Relaxed surfaces of Sc4NiCuSi6 (Fmm2)

Miller indices refer to the conventional cell with roughly a = 7.5 Å, b = 7.8 Å, c = 13.5 Å. A slab's termination, or an adsorbate's site, needn't be the most stable one. Unless it was free, the lattice is the bulk crystal's, which may come from another functional.

A (111) slab (3 Cu, 3 Ni, 12 Sc and 18 Si atoms), relaxed in r2SCAN with the first 12 atoms held:
36
Lattice="5.3936 0 0 -2.6033 7.2627 0 0 0 28.217" pbc="T T F"
Si 5.207 0.151 12.455
Si 1.148 3.662 12.47
Sc -1.52 4.76 12.811
Sc 2.51 1.15 12.855
Ni -0.187 2.161 13.259
Si 1.183 5.806 13.29
Si 3.872 2.705 14.865
Cu -0.187 6.357 14.936
Sc 5.113 0.15 15.357
Sc 1.146 3.736 15.374
Si -1.557 4.824 15.748
Si 2.416 1.161 15.762
Si 1.535 5.604 7.484
Si 0.242 2.077 7.551
Sc 2.725 3.181 7.908
Sc -1.344 6.745 7.903
Si 3.993 0.549 8.156
Ni 0.043 4.17 8.238
Si -1.325 4.696 9.846
Cu 2.598 1.094 9.874
Sc -0.12 2.155 10.388
Sc 1.311 5.741 10.391
Si 2.626 3.151 10.776
Si -1.367 6.818 10.75
Si 2.378 5.432 17.427
Si 0.948 1.67 17.459
Sc 3.701 2.748 17.796
Sc -0.262 6.404 17.844
Ni 5.044 0.155 18.348
Si 0.992 3.814 18.317
Si 3.632 0.72 19.96
Cu -0.414 4.352 19.979
Sc 0.963 1.719 20.265
Sc 2.344 5.398 20.263
Si -0.572 6.488 20.73
Si 3.44 2.888 20.75

A (102) slab (5 Cu, 5 Ni, 20 Sc and 30 Si atoms), relaxed in r2SCAN with the first 12 atoms held:
60
Lattice="7.7587 0 0 3.8793 10.082 0 0 0 25.8234" pbc="T T F"
Ni 3.879 1.939 12.463
Si 7.759 1.938 12.463
Si 5.854 6.995 12.481
Si 9.663 6.995 12.481
Sc 7.759 4.801 12.91
Sc 3.879 4.867 12.85
Sc 5.819 9.899 12.907
Sc 9.698 9.899 12.907
Si 2.024 2.675 13.282
Si 5.735 2.675 13.282
Cu 7.759 7.746 13.315
Si 3.879 7.787 13.36
Si 1.963 2.321 7.432
Si 5.795 2.321 7.432
Si 7.759 7.426 7.443
Sc 7.759 0.387 7.937
Sc 3.879 0.345 7.977
Sc 6.02 5.343 7.962
Sc 9.497 5.343 7.962
Si 5.717 8.251 8.121
Si 9.8 8.251 8.121
Cu 3.879 3.266 8.214
Ni 3.879 6.936 8.207
Si 7.759 3.176 8.314
Si 3.879 4.981 9.699
Ni 7.759 4.75 9.896
Si 5.797 9.738 9.963
Si 9.721 9.738 9.963
Sc 1.973 2.611 10.377
Sc 5.786 2.611 10.377
Sc 7.759 7.658 10.363
Sc 3.879 7.699 10.555
Cu 7.759 0.463 10.789
Si 5.897 5.393 10.831
Si 9.621 5.393 10.831
Si 3.879 0.483 10.868
Si 7.759 9.241 14.947
Si 1.973 4.223 14.966
Si 5.786 4.223 14.966
Ni 3.879 9.259 14.985
Sc 3.879 2.019 15.433
Sc 7.759 2.077 15.353
Sc 5.822 7.127 15.42
Sc 9.695 7.127 15.42
Cu 3.879 4.998 15.813
Si 5.75 10.021 15.797
Si 9.767 10.021 15.797
Si 7.759 5.04 15.852
Si 3.879 6.396 17.618
Ni 7.759 6.399 17.561
Si 1.939 1.342 17.698
Si 5.82 1.342 17.698
Sc 1.951 4.325 17.769
Sc 5.808 4.325 17.769
Sc 3.879 9.195 17.811
Sc 7.759 9.264 17.789
Cu 7.759 2.346 18.097
Si 3.879 2.4 18.311
Si 5.891 7.32 18.3
Si 9.626 7.32 18.3

A (110) slab (4 Cu, 4 Ni, 16 Sc and 24 Si atoms), relaxed in r2SCAN:
48
Lattice="5.3936 0 0 0 13.4882 0 0 0 25.7449" pbc="T T F"
Si 4.42 1.136 7.593
Si 4.361 12.34 7.646
Sc 1.524 13.399 7.684
Cu 2.844 2.252 8.808
Si 2.957 4.519 8.806
Sc 0.067 3.338 8.901
Si 2.986 9.053 8.869
Sc 0.104 10.197 8.88
Ni 2.839 11.256 8.851
Si 1.37 7.895 10.037
Si 1.382 5.575 10.116
Sc 4.034 6.736 10.117
Si 1.44 1.145 10.179
Si 1.481 12.318 10.194
Sc 4.098 13.471 10.306
Ni 0 4.51 11.444
Sc 2.682 3.369 11.519
Cu 0.028 8.971 11.497
Si 0.019 2.327 11.555
Sc 2.67 10.158 11.563
Si 5.391 11.211 11.564
Si 4.053 5.581 12.769
Si 4.013 7.88 12.82
Si 3.984 1.136 12.925
Sc 1.313 6.721 12.867
Sc 1.29 13.465 12.878
Si 3.944 12.325 12.976
Cu 2.576 2.227 14.248
Sc 5.327 3.414 14.182
Si 2.606 4.467 14.181
Si 2.584 9.071 14.19
Sc 5.315 10.113 14.226
Ni 2.604 11.254 14.301
Sc 3.899 6.727 15.438
Si 1.122 5.574 15.551
Si 1.163 7.889 15.566
Si 1.222 12.319 15.629
Sc 3.963 13.48 15.628
Si 1.233 1.151 15.707
Sc 2.536 10.082 16.844
Si 5.011 2.309 16.876
Sc 2.499 3.453 16.865
Ni 5.157 4.512 16.894
Cu 5.153 8.996 16.937
Si 5.039 11.263 16.939
Si 3.636 5.596 18.099
Sc 1.08 6.655 18.061
Si 3.577 7.88 18.152

A (113) slab (3 Cu, 3 Ni, 12 Sc and 18 Si atoms), relaxed in r2SCAN with the first 16 atoms held:
36
Lattice="5.3936 0 0 -2.4164 10.5289 0 0 0 25.2239" pbc="T T F"
Si 1.268 4.836 10.814
Si -0.187 3.051 10.869
Si -1.42 8.312 10.903
Si 0 10.123 10.932
Sc 5.113 0.284 11.759
Sc 3.936 5.5 11.752
Ni 2.416 0.981 12.595
Si 3.751 2.677 12.615
Si 1.233 6.28 12.598
Cu 2.603 8.015 12.612
Sc 1.084 3.48 13.437
Sc -0.093 8.743 13.485
Si 1.082 0.696 14.266
Si 2.603 9.44 14.321
Si 3.786 4.173 14.355
Si -0.187 5.984 14.385
Si 1.795 1.487 7.679
Si 3.2 3.299 7.797
Sc 0.076 4.553 8.445
Sc -1.503 9.69 8.546
Cu -0.329 1.778 8.898
Si 1.163 10.429 8.879
Si -1.381 6.896 9.018
Ni 2.694 5.07 9.136
Sc 1.241 7.657 10.023
Sc 2.434 2.352 10.267
Sc 2.589 6.652 14.953
Sc 3.77 1.317 15.136
Cu 2.255 3.963 16.081
Si 0.95 2.068 16.199
Ni -0.006 7.191 16.272
Si 1.472 8.99 16.361
Sc -1.241 9.8 16.635
Sc -0.441 4.544 16.77
Si 1.735 5.873 17.442
Si 3.421 7.415 17.485
